Relaxed structures: amorphous As16Si8Te59.3Se16.7

A learned potential made each cell by melting and quenching, and set its density. DFT then relaxed only the atoms.

A cell of the glass (As12Se13Si6Te46), relaxed in r2SCAN-D3:
77
Lattice="13.8116 0 0 0 13.8116 0 0 0 13.8116" pbc="T T T"
Te 11.568 8.272 0.317
Se 7.966 6.742 0.437
Si 6.536 4.909 0.578
Te 6.983 10.12 0.634
Te 0.551 11.635 0.848
Se 7.713 3.095 1.197
Si 0.385 4.306 1.276
As 12.985 0.003 1.481
As 10.724 12.75 1.566
Te 11.735 3.747 1.703
Te 0.979 6.757 1.731
Te 1.888 2.547 2.212
Te 4.647 5.415 2.159
Se 7.416 7.776 2.485
Te 12.552 9.562 2.569
Te 5.852 11.804 2.606
Se 5.84 1.638 2.775
Te 9.751 0.581 3.423
Si 5.874 3.78 3.622
As 9.529 7.508 3.673
Te 10.094 10.107 3.82
Te 2.889 10.218 3.867
Te 8.307 4.327 4.032
Te 13.452 13.139 4.032
Te 4.109 0.366 4.468
As 1.272 2.63 4.771
Te 12.562 3.318 4.804
Te 13.711 6.768 4.766
Te 6.748 10.941 5.047
As 11.657 0.812 5.181
Te 2.093 5.105 5.371
Se 4.894 7.288 5.565
Te 0.926 9.272 5.611
Si 4.677 9.559 5.56
Se 4.884 3.86 5.722
Se 8.551 7.703 5.843
Si 5.286 1.661 6.234
Se 7.536 1.295 6.406
As 7.871 5.454 6.388
Te 10.87 11.796 6.689
Te 1.309 12.596 7.059
Se 9.884 4.473 7.316
Se 4.232 9.87 7.781
As 13.109 5.16 7.86
As 11.038 6.498 7.875
As 4.447 7.463 7.945
Te 0.423 1.419 8.031
Te 9.359 10.051 8.257
Se 4.598 1.406 8.394
Si 6.821 0.827 8.537
Te 10.504 13.769 8.636
Te 0.818 6.985 9.02
Te 12.965 9.191 9.02
Se 6.729 12.43 8.995
Te 6.847 7.116 9.094
Te 12.434 3.285 9.636
Te 1.076 11.618 9.624
As 8.956 12.031 9.95
Te 8.128 2.026 10.326
Te 10.316 6.704 10.412
Te 1.328 0.586 10.609
Te 6.732 9.324 10.818
Te 12.211 11.293 11.176
As 12.251 5.308 11.447
Te 4.416 7.806 11.846
As 3.826 11.503 11.893
Te 12.075 0.432 12.01
Te 5.917 1.846 11.988
Te 5.533 4.593 12.072
Te 1.249 4.102 12.705
Te 1.559 6.87 12.668
Te 6.313 12.174 12.695
Te 10.21 10.303 12.928
Te 10.5 4.231 12.993
Te 2.472 13.294 13.326
Te 9.652 0.278 13.358
Se 3.394 9.661 13.36

A cell of the glass (As12Se13Si6Te46), relaxed in r2SCAN-D3:
77
Lattice="13.8116 0 0 0 13.8116 0 0 0 13.8116" pbc="T T T"
Te 8.574 11.942 0.259
As 3.536 7.739 0.369
Te 8.579 4.84 0.536
Se 3.784 5.339 0.827
Se 0.169 6.468 0.857
Se 8.67 9.492 0.948
Te 11.578 1.46 1.079
Si 1.619 4.733 1.205
Te 3.786 1.682 1.742
Si 2.219 11.76 2.177
Te 9.203 1.277 2.514
As 10.286 9.852 2.712
Se 0.77 13.46 2.737
Te 5.819 13.766 2.696
Se 10.766 7.512 2.859
Te 1.114 9.596 2.87
Se 5.39 9.967 2.929
Te 8.347 3.836 3.104
Si 4.234 11.897 3.348
Te 12.598 3.733 3.434
As 1.315 4.503 3.555
Te 2.988 2.634 4.249
As 12.745 7.448 4.285
Te 6.635 7.089 4.547
Se 11.51 12.828 4.637
Si 13.785 12.632 4.711
As 4.581 8.724 4.834
Te 7.774 12.391 4.825
Te 8.798 9.88 4.908
As 0.756 10.42 5.339
Te 11.867 5.339 5.6
Se 6.326 1.687 5.679
Se 5.41 5.145 5.768
Te 3.622 12.055 5.788
As 12.275 9.346 5.854
As 7.383 3.824 6.328
As 5.409 10.287 6.641
Te 0.415 0.404 6.654
Te 1.603 6.941 6.801
Si 11.736 13.731 6.756
Te 10.368 2.048 6.853
Te 0.704 4.342 7.128
Se 9.279 6.741 7.171
Te 5.557 0.624 7.847
Te 3.275 3.454 8.029
Te 13.368 8.312 8.016
Te 7.023 7.439 8.17
As 7.935 13.457 8.349
Te 11.116 12.064 8.508
Te 3.937 9.308 8.638
Te 7.297 3.621 8.98
As 9.115 1.709 9.223
Te 10.589 5.507 9.195
Te 0.048 11.529 9.649
Te 3.101 11.717 9.619
Te 2.432 1.496 9.816
Te 8.227 9.042 10.044
Se 7.371 12.216 10.329
Te 4.118 5.834 10.574
Te 1.41 6.351 10.786
Te 9.321 6.783 11.29
Se 10.978 10.354 11.377
Te 13.773 13.547 11.412
As 5.58 13.367 11.521
Te 11.799 4.688 11.976
Te 5.052 7.959 12.089
Te 7.679 1.122 12.229
Te 10.943 2.081 12.222
Te 3.39 2.174 12.295
Te 11.88 8.233 12.564
Te 6.656 3.694 12.836
Se 0.405 9.515 12.838
Te 11.313 12.29 13.01
Si 1.452 7.503 13.055
Te 5.484 11.443 13.366
Te 0.957 2.768 13.544
Te 2.652 11.66 13.489

A cell of the glass (As14Se13Si7Te48), relaxed in r2SCAN-D3:
82
Lattice="14.0759 0 0 0 14.0759 0 0 0 14.0759" pbc="T T T"
Si 1.257 3.902 0.02
Te 11.973 13.396 0.148
Si 11.706 7.94 0.36
As 13.747 9.217 0.646
Se 10.085 9.537 0.6
As 10.243 4.491 0.693
Si 6.737 3.869 0.836
As 5.687 0.739 1.162
As 13.835 0.821 1.278
Se 8.248 5.271 1.807
Te 10.239 2.134 1.904
As 11.747 6.133 1.985
Te 4.86 10.52 1.961
Si 7.082 11.757 2.012
As 8.553 8.648 2.249
Te 1.358 4.7 2.438
As 2.593 7.021 2.396
Te 3.212 13.572 2.377
Se 5.531 2.779 2.457
Te 12.789 10.336 2.776
Se 7.115 13.876 2.848
As 12.569 1.961 3.096
Te 4.843 6.016 3.379
Se 8.55 10.765 3.467
Te 10.286 7.293 3.766
Te 1.217 10.407 3.946
Te 2.41 1.622 3.997
Te 11.971 13.834 4.378
Te 4.38 11.868 4.602
Te 1.596 7.809 4.705
Te 5.952 8.159 4.659
Te 10.446 4.225 5.441
Te 9.613 0.622 5.464
Se 1.754 14.018 5.847
Te 10.681 9.722 6.189
Te 6.802 11.817 6.17
Te 5.822 1.525 6.294
Te 0.819 3.717 6.457
As 11.608 6.083 6.932
As 10.959 2.215 7.051
Te 7.415 5.253 7.283
Te 5.546 7.325 7.252
Si 1.076 1.409 7.464
Te 9.408 7.396 7.625
Te 13.811 10.548 7.715
Te 10.032 11.795 7.776
Te 3.731 9.934 8.015
Te 4.992 3.425 8.123
Te 5.717 13.44 8.053
Se 13.261 0.552 8.357
Te 1.186 6.943 8.407
Te 9.013 2.411 8.816
As 0.264 4.532 8.921
Se 11.948 4.787 8.938
Te 1.864 11.815 8.959
Te 13.148 8.498 9.423
Te 2.591 1.582 9.507
Te 11.713 11.635 10.016
Te 4.177 5.955 10.308
As 4.591 9.442 10.436
Te 0.39 0.235 10.777
Te 10.528 1.544 10.933
Te 6.225 2.446 10.932
Te 8.251 9.478 10.967
Se 8.249 5.473 11.185
Te 9.59 13.053 11.165
Te 5.145 11.905 11.254
Si 6.087 4.907 11.6
Te 2.215 9.253 11.576
Te 11.268 6.98 12.138
Te 0.655 5.8 12.523
As 2.994 6.99 12.54
As 8.692 7.421 12.572
Si 6.772 10.602 12.675
Te 13.562 11.406 13.123
Te 3.244 2.516 13.258
Te 2.288 14.039 13.264
Te 7.714 2.036 13.481
Se 5.35 5.251 13.733
Se 13.391 2.734 13.884
Se 5.846 8.992 13.907
Se 7.847 12.174 13.979

A cell of the glass (As12Se13Si6Te46), relaxed in r2SCAN-D3:
77
Lattice="13.8116 0 0 0 13.8116 0 0 0 13.8116" pbc="T T T"
Te 11.754 8.91 0.173
Te 7.431 9.647 0.339
Te 4.77 13.39 0.525
Te 6.378 1.863 0.743
Se 11.114 0.023 0.925
Te 9.208 3.872 1.027
Te 3.965 7.138 1.031
Te 2.29 11.091 1.145
Te 13.188 2.657 1.24
As 1.658 4.038 1.206
Te 11.701 5.261 1.387
As 8.168 11.984 1.952
Te 0.837 0.265 2.148
Te 10.758 11.577 2.164
Te 2.921 2.091 2.479
Te 5.939 8.923 2.544
Te 10.401 1.403 2.952
Te 5.58 4.598 2.993
Se 8.024 0.582 3.133
Te 0.741 5.65 3.118
As 2.619 7.474 3.31
Se 9.225 6.891 3.427
Te 4.866 12.779 4.058
Te 7.574 10.717 4.225
Te 9.993 9.136 4.397
Se 13.677 9.631 4.575
Te 7.399 3.821 4.949
As 1.445 11.48 4.945
Te 4.214 6.212 4.985
Te 3.775 10.32 5.232
Si 8.52 6.052 5.428
Te 1.647 1.328 6.022
Te 4.196 2.278 6.233
As 12.192 6.6 6.204
Te 6.85 7.663 6.534
As 5.02 13.617 6.549
Se 7.43 0.147 6.612
Te 11.718 0.295 6.556
Se 2.457 8.109 6.616
Te 10.709 11.536 6.637
Te 0.139 4.631 6.688
Si 12.855 10.098 6.675
Se 10.213 5.339 6.837
Te 0.997 11.402 7.566
Se 12.292 8.272 7.95
As 1.245 1.269 8.633
Te 3.805 8.824 8.638
Te 8.713 2.79 8.782
Te 8.458 8.31 8.764
As 13.017 13.719 8.842
Si 7.489 0.619 8.852
Si 0.412 3.498 8.964
Se 4.175 4.763 8.975
Te 6.627 10.882 9.242
Se 5.512 1.21 9.821
As 7.128 6.336 9.939
As 8.549 12.524 9.89
Si 3.836 6.752 10.024
Te 4.459 12.728 10.113
Si 2.274 4.228 10.212
Se 12.384 3.647 10.312
Te 11.724 11.377 10.515
Te 12.09 1.154 10.967
Se 1.856 6.334 11.069
Te 0.494 10.606 11.095
Se 5.544 7.392 11.434
Te 8.987 3.246 11.544
As 9.027 5.905 11.514
Te 2.721 2.461 11.993
Te 9.994 9.647 12.066
Te 7.93 13.326 12.342
As 5.838 11.824 12.508
Te 5.04 3.797 12.882
Te 12.496 6.474 12.887
Te 0.786 12.62 13.184
Te 2.152 8.724 13.394
Te 7.767 6.058 13.807

A cell of the glass (As12Se13Si6Te45), relaxed in r2SCAN-D3:
76
Lattice="13.7452 0 0 0 13.7452 0 0 0 13.7452" pbc="T T T"
Si 9.218 2.181 0.247
Te 4.644 2.804 0.634
Se 11.233 3.247 0.628
Te 9.54 5.935 0.671
Te 3.016 9.859 0.823
Te 2.533 1.045 0.993
Te 8.338 8.369 1.417
Se 12.612 0.54 1.539
As 12.183 8.031 1.621
Te 0.461 12.302 1.611
Te 6.693 11.176 1.798
As 10.615 12.951 1.753
Se 6.075 1 1.907
Si 7.995 2.137 2.222
Te 4.185 11.517 2.94
As 11.174 3.493 3.126
Se 13.176 4.905 3.076
As 7.42 4.217 3.186
As 9.603 5.396 3.242
Te 0.547 8.638 3.19
Te 10.38 9.139 3.151
Te 9.305 0.533 3.677
Te 4.584 7.399 3.655
Te 0.976 12.23 4.408
Te 1.119 1.216 4.746
Te 3.878 1.719 4.938
Te 6.866 7.158 5.13
Te 5.938 12.938 5.185
Si 13.118 5.462 5.292
Te 7.942 10.858 5.3
Te 3.472 9.194 5.44
Te 7.23 3.02 5.528
Te 13.079 8.02 5.608
Se 1.384 4.744 6.09
Te 11.576 1.266 6.293
Te 10.946 4.585 6.384
Te 6.007 5.21 6.844
Te 10.02 7.303 6.856
Se 11.773 11.366 6.869
Te 9.087 0.533 7.444
As 5.024 11.756 7.403
As 3.184 1.653 7.528
Te 3.677 7.713 7.758
Se 8.219 10.375 7.809
As 1.391 6.373 7.918
Te 2.745 12.855 7.93
Si 9.905 11.942 8.024
Te 13.002 1.287 8.738
Te 5.428 1.935 8.92
Te 8.408 6.676 8.991
As 12.987 11.902 8.994
Te 6.494 13.103 9.132
Se 2.502 4.972 9.595
Se 12.682 5.429 9.563
Te 13.672 9.181 9.721
Te 10.781 11.868 10.42
Te 11.002 1.397 10.62
Se 3.449 10.314 10.744
Te 2.739 2.045 10.902
Te 10.442 4.158 10.874
Si 0.613 4.916 10.953
Te 9.583 8.24 11.005
Te 4.831 6.601 11.469
As 12.127 7.848 11.516
As 1.278 10.101 11.927
Se 0.505 2.9 11.991
Te 8.009 2.998 11.972
Te 0.49 12.687 11.956
As 2.939 13.626 12.363
Se 6.204 8.457 12.557
Si 4.666 10.164 12.653
Te 0.824 6.624 12.867
Te 6.12 12.184 13.031
Te 12.127 9.814 13.371
Se 9.46 13.689 13.533
Te 3.373 5.67 13.582

A cell of the glass (As12Se13Si6Te45), relaxed in r2SCAN-D3:
76
Lattice="13.7452 0 0 0 13.7452 0 0 0 13.7452" pbc="T T T"
Se 0.125 6.618 0.039
Se 10.08 11.273 0.538
Te 12.26 8.582 0.737
Te 3.404 5.087 0.762
Te 8.649 7.733 0.825
Te 5.984 4.298 1.187
Te 1.536 0.868 1.429
Te 6 8.422 1.418
Si 9.612 2.145 1.661
Se 11.43 0.758 2.004
Se 2.693 8.859 2.034
Te 7.742 0.537 2.094
Si 9.83 12.879 2.184
Te 1.833 3.512 2.397
As 1.885 11.127 2.375
Te 11.968 4.45 2.472
Se 9.534 3.929 3.087
Te 12.592 8.655 3.42
As 13.383 11.128 3.536
Si 2.401 0.295 3.794
Te 5.373 12.443 3.903
Te 4.624 1.433 3.957
Te 6.614 9.299 3.998
Te 3.41 7.899 4.288
Te 9.896 11.473 4.286
As 2.901 11.808 4.516
Te 0.255 1.181 4.746
Se 1.295 6.372 4.722
Te 6.79 6.682 5.092
Te 9.531 7.256 5.08
As 11.147 13.435 5.555
Te 0.047 10.517 6.062
Te 6.584 3.463 6.258
As 7.513 13.163 6.446
Se 10.479 5.328 6.46
Si 1.967 5.598 6.724
Se 2.456 3.353 6.834
As 9.475 0.803 7.037
Te 8.249 10.665 7.03
Se 4.049 6.407 7.301
As 12.334 12.263 7.367
Te 0.171 0.627 7.505
Si 4.494 4.151 7.51
Te 4.243 9.891 7.672
Te 3.712 0.227 7.84
Se 0.283 6.229 8.158
Si 9.989 6.112 8.555
Te 6.389 0.158 8.653
As 7.394 3.667 8.795
As 7.6 6.17 8.783
Se 10.73 8.276 8.84
As 13.524 4.029 9.036
Te 6.601 9.992 9.111
Te 2.938 11.716 9.208
Te 10.075 0.531 9.547
Se 5.095 3.66 9.637
Te 11.027 4.304 10.014
Te 2.791 7.139 10.368
Te 10.067 11.548 10.42
Te 0.663 0.006 10.955
Te 1.195 4.031 11.264
Te 7.32 6.015 11.398
Te 10.879 8.161 11.41
Te 0.669 8.124 11.698
Te 7.216 0.94 11.939
Te 4.791 8.369 11.983
As 8.298 8.375 12.052
Te 13.176 2.227 12.303
Te 6.729 12.032 12.628
As 10.981 12.744 12.572
Te 2.827 10.339 12.661
Te 13.492 11.904 12.773
Te 5.134 2.136 13.242
Se 9.534 2.908 13.273
Te 11.487 4.729 13.466
Te 4.217 12.7 13.519
